Relaxed point defects in Sn2GeSi (I-42d)

Each is one defect in a periodic cell, named by the atoms that it adds and removes. Nearby atoms may have rearranged, and its site needn't be the most stable one. Unless it was free, the lattice is the bulk crystal's, which may come from another functional.

One interstitial Si atom (Ge12Si13Sn24, charge -4), loosely relaxed in r2SCAN:
49
Lattice="3.0356 -9.1068 -6.0672 3.0356 9.1068 -6.0672 9.1068 -3.0356 6.0672" pbc="T T T"
Ge 6.059 -3.068 -9.114
Sn 7.627 -1.464 -7.658
Sn 4.612 1.495 -7.675
Sn 4.801 -4.89 -7.592
Ge 3.099 3.055 -6.151
Si 6.544 -6.348 -6.094
Si 6.11 0.019 -6.133
Ge 9.013 -2.973 -6.007
Si 8.771 -6.551 -5.162
Sn 6.81 -3.982 -4.803
Sn 4.532 -1.539 -4.726
Sn 4.73 -7.512 -4.636
Sn 13.758 -4.48 -4.627
Sn 10.684 -1.468 -4.589
Sn 7.546 1.554 -4.546
Sn 4.623 4.575 -4.549
Sn 11.235 -7.042 -3.898
Ge 2.888 -0.089 -3.331
Si 6.081 -9.109 -3.101
Ge 3.121 -6.005 -3.13
Si 12.159 -3.047 -3.112
Ge 8.316 -5.535 -3.026
Ge 9.12 0.015 -3.037
Si 5.95 2.906 -3.017
Si 5.951 -2.612 -2.802
Ge 8.87 5.818 -2.834
Sn 10.561 -4.714 -1.788
Sn 4.576 1.06 -1.731
Sn 10.574 -10.682 -1.613
Sn 1.531 -1.562 -1.592
Sn 10.743 1.575 -1.649
Sn 7.536 -7.6 -1.542
Sn 4.582 -4.436 -1.508
Sn 7.667 -1.418 -1.292
Sn 7.161 4.012 -0.976
Ge 12.276 -6.172 -0.305
Si 9.152 -9.087 -0.08
Si 9.182 -3.176 -0.121
Ge 0.105 0.09 -0.074
Ge 6.067 -6.049 0.02
Si 3.061 -2.98 0.004
Si 9.35 2.955 0.011
Ge 6.236 0.252 0.305
Sn 10.523 -1.515 1.337
Sn 10.696 -7.524 1.373
Sn 7.596 -4.46 1.549
Sn 4.624 -1.521 1.559
Si 9.17 -6.056 2.894
Si 9.17 -0.127 2.991

One interstitial Si atom (Ge12Si13Sn24, charge -3, atomic moments summing to 0.4 μB), loosely relaxed in r2SCAN:
49
Lattice="3.0356 -9.1068 -6.0672 3.0356 9.1068 -6.0672 9.1068 -3.0356 6.0672" pbc="T T T"
Ge 6.03 -3.081 -9.114
Si 9.068 -0.015 -9.14
Sn 4.616 1.489 -7.672
Sn 7.596 -1.518 -7.629
Sn 4.803 -4.873 -7.541
Ge 3.163 -3.162 -6.305
Ge 3.089 3.031 -6.153
Si 6.104 0.007 -6.133
Si 6.584 -6.195 -5.967
Ge 9.046 -2.991 -5.993
Ge 9.058 3.101 -6.029
Si 6.029 6.118 -6.049
Si 8.975 -6.747 -5.204
Sn 13.821 -4.434 -4.651
Sn 4.502 -1.495 -4.713
Sn 4.749 -7.473 -4.625
Sn 10.7 -1.467 -4.599
Sn 7.519 1.552 -4.552
Sn 7.131 -4.076 -4.472
Sn 4.584 4.553 -4.54
Sn 11.409 -6.967 -3.928
Ge 2.82 -0.087 -3.338
Ge 3.101 -6.009 -3.126
Si 12.197 -3.032 -3.143
Ge 9.133 0.038 -3.077
Ge 8.549 -5.803 -3.041
Si 5.943 2.921 -3.02
Si 5.854 -2.635 -2.828
Ge 8.869 5.845 -2.827
Sn 10.68 -4.731 -1.807
Sn 4.386 1.233 -1.758
Sn 10.769 1.562 -1.667
Sn 10.567 -10.625 -1.638
Sn 1.492 -1.55 -1.579
Sn 7.449 -7.619 -1.479
Sn 4.51 -4.435 -1.492
Sn 7.639 -1.399 -1.395
Sn 7.192 3.985 -0.973
Si 9.131 -3.163 -0.195
Si 9.137 -9.058 -0.082
Ge 0.124 0.166 -0.097
Si 9.439 3.014 -0.039
Ge 5.976 0.107 0.064
Sn 10.472 -1.514 1.298
Sn 10.667 -7.521 1.401
Sn 7.579 -4.428 1.536
Sn 4.545 -1.556 1.581
Si 9.15 -6.031 2.881
Si 9.207 -0.091 3.002
